Relaxed structures: F-43m CuCl(110) on Ia-3 Dy2O3(110)

4 cells of CuCl(110) on 1 of Dy2O3(110), with [1-1-1] along [1-1-1]; the film is strained by −0.8% and −0.8% in the plane and +1.1% along its normal. The learned potential PET-MAD placed the film on the substrate, for up to three pairs of terminations. DFT then relaxed up to 6 Å on each side of the interface, with the rest of the substrate held and the rest of the film rigid, and the same atoms of each slab alone.

The interface (48 Cl, 48 Cu, 40 Dy and 60 O atoms), relaxed in r2SCAN+rVV10:
196
Lattice="9.1537 0 0 -3.0512 8.6302 0 0 0 53.76" pbc="T T F"
O 3.824 2.335 6.825
O 0.855 4.252 6.763
Dy 4.31 0.214 6.95
O 6.643 5.915 6.981
O 2.444 6.97 7.022
Dy 1.538 2.22 7.13
Dy 4.603 6.518 7.159
O -0.663 1.954 7.333
Dy -1.241 4.162 7.308
O 2.265 0.017 7.372
Dy 1.72 5.336 8.475
O 5.244 7.819 8.713
O 5.243 0.812 8.774
O 4.033 5.219 8.752
Dy -1.712 7.254 8.788
Dy 4.401 2.991 8.864
O 2.08 3.1 9.049
O 6.592 3.377 9.01
O -0.466 5.39 9.01
Dy 7.465 1.255 9.115
O -0.734 8.53 10.425
O 2.052 6.427 10.5
Dy 4.372 6.618 10.545
O -0.462 2.306 10.689
Dy 4.572 0 10.777
Dy -1.512 4.323 10.764
O 6.577 6.33 10.828
Dy 1.731 2.022 10.992
O 4.048 2.21 10.992
O 6.841 0.073 11.088
Dy -1.329 7.412 12.389
O 6.577 3.229 12.465
O 4.048 5.572 12.476
Dy 7.825 1.357 12.63
O -0.475 5.248 12.554
Dy 1.722 5.672 12.63
O 2.054 3.459 12.707
O 0.852 0.805 12.795
O 0.852 7.831 12.785
Dy 4.38 3.375 12.871
O 3.904 8.624 14.179
Dy 7.432 4.454 14.258
O -2.324 6.708 14.267
O 3.779 1.839 14.41
Dy 1.526 2.158 14.499
Dy 4.577 6.473 14.499
O -0.727 2.476 14.587
O 2.324 6.237 14.73
Dy 1.722 8.491 14.739
O 5.25 4.321 14.818
Dy 7.825 0.94 16.126
O 2.199 3.51 16.202
O -0.852 5.114 16.212
O 0.997 0.856 16.291
Dy 4.38 2.958 16.367
Dy -1.722 7.273 16.367
O 0.475 7.698 16.444
O 5.628 1.086 16.532
O 5.106 7.374 16.522
Dy 1.329 5.533 16.608
O 5.375 4.233 17.916
O 8.157 2.112 18.004
Dy 1.329 2.297 17.995
O 2.577 6.612 18.147
Dy 4.577 0 18.236
Dy -1.526 4.315 18.236
O 3.526 2.018 18.324
Dy 4.774 6.334 18.476
O -2.054 6.518 18.467
O 0.727 4.397 18.555
O 0.997 1.261 19.948
Dy 4.772 3.099 19.883
O 0.471 7.551 19.941
O 5.624 0.928 20.039
Dy 7.822 1.35 20.093
Dy 1.72 5.672 20.109
O 6.965 3.512 20.249
O 3.895 5.128 20.25
O 5.103 7.779 20.159
Dy -1.735 7.698 20.32
Dy 4.374 0.129 21.744
O 0.865 4.3 21.687
O 3.779 2.365 21.76
O 6.824 6.188 21.879
Dy 1.53 2.153 21.985
Dy 4.533 6.464 21.988
O 2.288 6.79 22.062
O 8.437 1.825 22.221
Dy -1.355 4.173 22.214
O 2.193 0 22.291
O 3.933 5.025 23.473
Dy 1.704 5.212 23.606
O 5.246 0.777 23.744
O 6.536 3.219 23.662
Dy -1.711 7.288 23.754
O 5.257 7.744 23.804
Dy 4.356 2.953 23.863
Dy 7.372 1.175 24.012
O 2.034 3.005 23.981
O -0.54 5.446 23.997
Cu 5.033 6.198 25.011
Cu 4.235 0.049 25.177
Cu 7.187 4.744 25.159
Cu 1.863 2.845 25.819
Cl 2.317 6.675 25.831
Cl 2.173 0.036 25.968
Cl -0.602 2.317 26.057
Cl 5.254 4.34 26.278
Cu -2.17 6.775 26.795
Cl 5.274 1.066 27.56
Cl 5.108 7.621 27.647
Cl -0.743 5.302 27.694
Cu 1.478 5.759 27.727
Cu 7.554 1.222 27.84
Cl 2.226 3.426 27.873
Cu 4.276 2.737 28.725
Cu 4.268 0.323 29.542
Cu 4.48 6.573 29.545
Cl -0.962 8.35 29.489
Cu 1.954 1.918 29.62
Cu -1.458 4.244 29.567
Cl -0.665 2.114 29.707
Cl 5.371 4.422 29.747
Cl 2.185 6.619 29.706
Cl 5.263 1.033 31.521
Cu 7.568 1.058 31.522
Cl 2.211 3.191 31.521
Cu 4.517 3.216 31.522
Cl -0.84 5.348 31.521
Cu 1.466 5.373 31.522
Cu -1.585 7.531 31.522
Cl 5.263 7.506 31.521
Cu 1.466 2.137 33.427
Cl 8.314 2.112 33.426
Cl 5.263 4.27 33.426
Cu 7.568 4.294 33.427
Cl 2.211 6.427 33.426
Cu 4.517 6.452 33.427
Cl -0.84 8.585 33.426
Cu 1.466 8.609 33.427
Cl 5.263 1.033 35.331
Cu 7.568 1.058 35.332
Cl 2.211 3.191 35.331
Cu 4.517 3.216 35.332
Cl -0.84 5.348 35.331
Cu 1.466 5.373 35.332
Cu -1.585 7.531 35.332
Cl 5.263 7.506 35.331
Cu 1.466 2.137 37.237
Cl 8.314 2.112 37.236
Cl 5.263 4.27 37.236
Cu 7.568 4.294 37.237
Cl 2.211 6.427 37.236
Cu 4.517 6.452 37.237
Cl -0.84 8.585 37.236
Cu 1.466 8.609 37.237
Cl 5.263 1.033 39.141
Cu 7.568 1.058 39.142
Cl 2.211 3.191 39.141
Cu 4.517 3.216 39.142
Cl -0.84 5.348 39.141
Cu 1.466 5.373 39.142
Cu -1.585 7.531 39.142
Cl 5.263 7.506 39.141
Cu 1.466 2.137 41.047
Cl 8.314 2.112 41.046
Cl 5.263 4.27 41.046
Cu 7.568 4.294 41.047
Cl 2.211 6.427 41.046
Cu 4.517 6.452 41.047
Cl -0.84 8.585 41.046
Cu 1.466 8.609 41.047
Cl 5.386 1.212 42.755
Cl 2.334 3.369 42.755
Cl -0.717 5.527 42.755
Cl 5.386 7.684 42.755
Cu 7.629 1.144 43.321
Cu 4.578 3.302 43.321
Cu 1.526 5.46 43.321
Cu -1.525 7.617 43.321
Cl 2.49 0.373 44.79
Cl -0.561 2.53 44.79
Cl 5.542 4.688 44.79
Cl 2.49 6.846 44.79
Cu 4.978 0.666 44.898
Cu 1.927 2.824 44.898
Cu -1.124 4.982 44.898
Cu 4.978 7.139 44.898
Cu 7.436 0.888 45.87
Cu 4.385 3.046 45.87
Cu 1.333 5.204 45.87
Cu -1.718 7.361 45.87
Cl 5.473 1.35 46.95
Cl 2.421 3.507 46.95
Cl -0.63 5.665 46.95
Cl 5.473 7.822 46.95

The strained slab of F-43m CuCl(110) alone (48 Cl and 48 Cu atoms), relaxed in r2SCAN+rVV10:
96
Lattice="9.1537 0 0 -3.0512 8.6302 0 0 0 34.56" pbc="T T F"
Cl 2.413 0.237 6.61
Cl -0.639 2.398 6.609
Cl 5.461 4.55 6.609
Cl 2.411 6.707 6.609
Cu 1.331 1.946 7.696
Cu 7.431 4.107 7.697
Cu 4.383 6.261 7.696
Cu 1.333 8.416 7.696
Cu 8.048 1.75 8.675
Cu 5 3.904 8.677
Cu 1.95 6.06 8.677
Cu -1.103 8.222 8.677
Cl 5.539 1.423 8.764
Cl 2.488 3.58 8.767
Cl -0.563 5.74 8.766
Cl 5.539 7.897 8.764
Cu 4.585 0.036 10.256
Cu 1.531 2.193 10.255
Cu -1.517 4.353 10.256
Cu 4.586 6.51 10.256
Cl 2.321 0.079 10.823
Cl -0.731 2.237 10.822
Cl 5.373 4.394 10.823
Cl 2.322 6.552 10.823
Cl 5.245 0.98 12.522
Cu 7.55 1.004 12.522
Cl 2.193 3.137 12.522
Cu 4.499 3.162 12.522
Cl -0.858 5.295 12.522
Cu 1.448 5.32 12.522
Cu -1.603 7.477 12.522
Cl 5.245 7.452 12.522
Cu 1.448 2.083 14.427
Cl 8.296 2.058 14.427
Cl 5.245 4.216 14.427
Cu 7.55 4.241 14.427
Cl 2.193 6.374 14.427
Cu 4.499 6.398 14.427
Cl -0.858 8.531 14.427
Cu 1.448 8.556 14.427
Cl 5.245 0.98 16.332
Cu 7.55 1.004 16.332
Cl 2.193 3.137 16.332
Cu 4.499 3.162 16.332
Cl -0.858 5.295 16.332
Cu 1.448 5.32 16.332
Cu -1.603 7.477 16.332
Cl 5.245 7.452 16.332
Cu 1.448 2.083 18.237
Cl 8.296 2.058 18.237
Cl 5.245 4.216 18.237
Cu 7.55 4.241 18.237
Cl 2.193 6.374 18.237
Cu 4.499 6.398 18.237
Cl -0.858 8.531 18.237
Cu 1.448 8.556 18.237
Cl 5.245 0.98 20.142
Cu 7.55 1.004 20.142
Cl 2.193 3.137 20.142
Cu 4.499 3.162 20.142
Cl -0.858 5.295 20.142
Cu 1.448 5.32 20.142
Cu -1.603 7.477 20.142
Cl 5.245 7.452 20.142
Cu 1.448 2.083 22.047
Cl 8.296 2.058 22.047
Cl 5.245 4.216 22.047
Cu 7.55 4.241 22.047
Cl 2.193 6.374 22.047
Cu 4.499 6.398 22.047
Cl -0.858 8.531 22.047
Cu 1.448 8.556 22.047
Cl 5.368 1.158 23.756
Cl 2.317 3.315 23.756
Cl -0.735 5.473 23.756
Cl 5.368 7.63 23.756
Cu 7.611 1.091 24.321
Cu 4.56 3.248 24.321
Cu 1.508 5.406 24.321
Cu -1.543 7.563 24.321
Cl 2.472 0.319 25.79
Cl -0.579 2.477 25.79
Cl 5.524 4.635 25.79
Cl 2.472 6.792 25.79
Cu 4.96 0.613 25.899
Cu 1.909 2.771 25.899
Cu -1.142 4.928 25.899
Cu 4.96 7.086 25.899
Cu 7.418 0.835 26.871
Cu 4.367 2.992 26.871
Cu 1.315 5.15 26.871
Cu -1.736 7.308 26.871
Cl 5.455 1.296 27.951
Cl 2.403 3.454 27.951
Cl -0.648 5.611 27.951
Cl 5.455 7.769 27.951

The interface (48 Cl, 48 Cu, 40 Dy and 60 O atoms), relaxed in r2SCAN+rVV10:
196
Lattice="9.1537 0 0 -3.0512 8.6302 0 0 0 53.76" pbc="T T F"
O 5.145 0.819 6.859
Dy 1.732 5.115 6.903
O 3.921 5.131 6.942
O 5.414 7.994 6.87
Dy 4.372 2.923 7.105
O -0.434 5.513 7.068
Dy -1.75 7.255 7.121
O 2.042 3.065 7.192
Dy 7.298 1.181 7.281
O 6.482 3.267 7.256
Dy 4.388 6.594 8.485
O -0.758 8.537 8.49
O 2.034 6.392 8.616
Dy -1.495 4.277 8.74
O -0.49 2.267 8.774
Dy 1.499 8.612 8.806
O 6.594 6.322 8.893
O 6.784 0.093 9.141
Dy 1.683 2.012 9.092
O 4.015 2.174 9.131
O 4.064 5.603 10.532
Dy -1.329 7.393 10.507
O 6.587 3.245 10.555
O -0.474 5.253 10.638
Dy 7.806 1.363 10.718
Dy 1.725 5.671 10.734
O 2.048 3.466 10.803
O 0.847 0.788 10.893
O 0.833 7.826 10.877
Dy 4.392 3.39 10.956
Dy 7.432 4.454 12.347
O 3.904 8.624 12.268
O -2.324 6.708 12.357
O 3.779 1.839 12.5
Dy 1.526 2.158 12.588
Dy 4.577 6.473 12.588
O -0.727 2.476 12.677
O 2.324 6.237 12.819
Dy 1.722 8.491 12.829
O 5.25 4.321 12.908
Dy 7.825 0.94 14.216
O 2.199 3.51 14.292
O -0.852 5.114 14.302
O 0.997 0.856 14.38
Dy 4.38 2.958 14.457
Dy -1.722 7.273 14.457
O 0.475 7.698 14.533
O 5.628 1.086 14.622
O 5.106 7.374 14.611
Dy 1.329 5.533 14.697
O 5.375 4.233 16.006
O 8.157 2.112 16.094
Dy 1.329 2.297 16.084
O 2.577 6.612 16.237
Dy 4.577 0 16.325
Dy -1.526 4.315 16.325
O 3.526 2.018 16.414
O 0.727 4.397 16.645
Dy 4.774 6.334 16.566
O -2.054 6.518 16.556
O 0.997 1.256 18.039
Dy 4.774 3.097 17.953
O 0.475 7.545 18.029
O 5.628 0.932 18.117
Dy 7.825 1.357 18.194
Dy 1.722 5.672 18.194
O 6.955 3.516 18.348
O 5.106 7.774 18.27
O 3.904 5.12 18.359
Dy -1.722 7.691 18.434
Dy 4.374 0.141 19.818
O 3.787 2.392 19.837
O 0.853 4.309 19.757
O 6.829 6.152 19.985
Dy 1.527 2.143 20.078
Dy 4.58 6.481 20.05
O 2.324 6.793 20.158
O 8.411 1.919 20.29
Dy -1.312 4.176 20.29
O -0.864 8.618 20.34
Dy 1.746 5.262 21.711
O 5.264 0.821 21.783
O 4.068 5.192 21.842
O 5.239 7.812 21.81
Dy 4.392 2.977 21.936
Dy -1.718 7.279 21.961
O 2.136 3.085 22.069
O 6.598 3.426 22.066
O -0.461 5.417 22.109
Dy 7.488 1.244 22.23
O 2.371 0.094 23.196
O -0.294 2.472 23.413
Dy 4.385 6.636 23.518
O 2.098 6.458 23.564
Dy -1.452 4.282 23.703
Dy 1.494 8.618 23.695
Dy 1.753 1.958 23.937
O 6.552 6.224 23.881
O 4.024 2.205 24.015
O 6.796 0.078 24.07
Cu 2.116 6.296 25.663
Cu -2.327 6.658 25.674
Cu 4.177 2.332 25.85
Cl 3.952 4.97 25.805
Cu 6.951 0.186 25.905
Cl 6.68 2.935 25.869
Cl 0.47 0.684 25.985
Cl 0.239 7.506 26.031
Cl 0.746 4.155 27.126
Cu -1.565 4.457 27.249
Cu 1.741 1.987 27.285
Cu 4.044 6.617 27.364
Cu 1.869 8.155 27.433
Cl 6.625 6.411 27.847
Cl 3.899 1.944 27.951
Cl 6.982 0.147 28.1
Cu 1.776 5.684 28.412
Cl 6.996 3.377 29.437
Cl 0.913 1.141 29.48
Cl 3.769 5.401 29.537
Cu -1.471 7.594 29.538
Cl 0.808 7.436 29.58
Cu 4.749 3.353 29.66
Cu 8.125 1.725 30.511
Cl 6.929 0.011 31.432
Cu 1.572 2.143 31.433
Cl 3.878 2.168 31.432
Cu -1.479 4.301 31.433
Cl 0.827 4.326 31.432
Cl -2.224 6.483 31.432
Cu 4.623 6.459 31.433
Cu 1.572 8.616 31.433
Cl 0.827 1.089 33.337
Cu 7.675 1.065 33.338
Cu 4.623 3.222 33.338
Cl 6.929 3.247 33.337
Cu 1.572 5.38 33.338
Cl 3.878 5.404 33.337
Cu -1.479 7.537 33.338
Cl 0.827 7.562 33.337
Cl 6.929 0.011 35.242
Cu 1.572 2.143 35.243
Cl 3.878 2.168 35.242
Cu -1.479 4.301 35.243
Cl 0.827 4.326 35.242
Cl -2.224 6.483 35.242
Cu 4.623 6.459 35.243
Cu 1.572 8.616 35.243
Cl 0.827 1.089 37.147
Cu 7.675 1.065 37.148
Cu 4.623 3.222 37.148
Cl 6.929 3.247 37.147
Cu 1.572 5.38 37.148
Cl 3.878 5.404 37.147
Cu -1.479 7.537 37.148
Cl 0.827 7.562 37.147
Cl 6.929 0.011 39.052
Cu 1.572 2.143 39.053
Cl 3.878 2.168 39.052
Cu -1.479 4.301 39.053
Cl 0.827 4.326 39.052
Cl -2.224 6.483 39.052
Cu 4.623 6.459 39.053
Cu 1.572 8.616 39.053
Cl 0.827 1.089 40.957
Cu 7.675 1.065 40.958
Cu 4.623 3.222 40.958
Cl 6.929 3.247 40.957
Cu 1.572 5.38 40.958
Cl 3.878 5.404 40.957
Cu -1.479 7.537 40.958
Cl 0.827 7.562 40.957
Cl 3.751 1.992 42.666
Cl 0.7 4.15 42.666
Cl 6.802 6.308 42.666
Cl 3.751 8.465 42.666
Cu 1.511 2.058 43.232
Cu 7.613 4.215 43.232
Cu 4.562 6.373 43.232
Cu 1.511 8.53 43.232
Cl 0.525 0.687 44.701
Cl 6.628 2.844 44.701
Cl 3.576 5.002 44.701
Cl 0.525 7.159 44.701
Cu 7.18 0.401 44.81
Cu 4.129 2.558 44.81
Cu 1.078 4.716 44.81
Cu -1.973 6.873 44.81
Cu 4.739 0.167 45.781
Cu 1.688 2.325 45.781
Cu -1.363 4.482 45.781
Cu 4.739 6.64 45.781
Cl 3.65 1.865 46.862
Cl 0.599 4.022 46.862
Cl 6.701 6.18 46.862
Cl 3.65 8.337 46.862
